Relaxed crystal structures

FeVO4 (P3121), relaxed in r2SCAN:
{"group": "P3_121", "cell": {"a": 5.375, "c": 11.766}, "sites": [["Fe", "3a", 0.4589, 0, "1/3"], ["V", "3b", 0.4576, 0, "5/6"], ["O", "6c", 0.4174, 0.296, 0.3922], ["O", "6c", 0.4119, 0.2729, 0.8835]]}

KFeO3 (R-3), relaxed in r2SCAN:
{"group": "R-3", "cell": {"a": 5.022, "c": 17.885}, "sites": [["K", "6c", 0, 0, 0.3591], ["Fe", "6c", 0, 0, 0.1655], ["O", "18f", 0.3314, 0.068, 0.2246]]}

NaFeO3 (R-3), relaxed in PBEsol:
{"group": "R-3", "cell": {"a": 4.932, "c": 15.53}, "sites": [["Na", "6c", 0, 0, 0.3595], ["Fe", "6c", 0, 0, 0.1635], ["O", "18f", 0.3287, 0.0571, 0.2327]]}
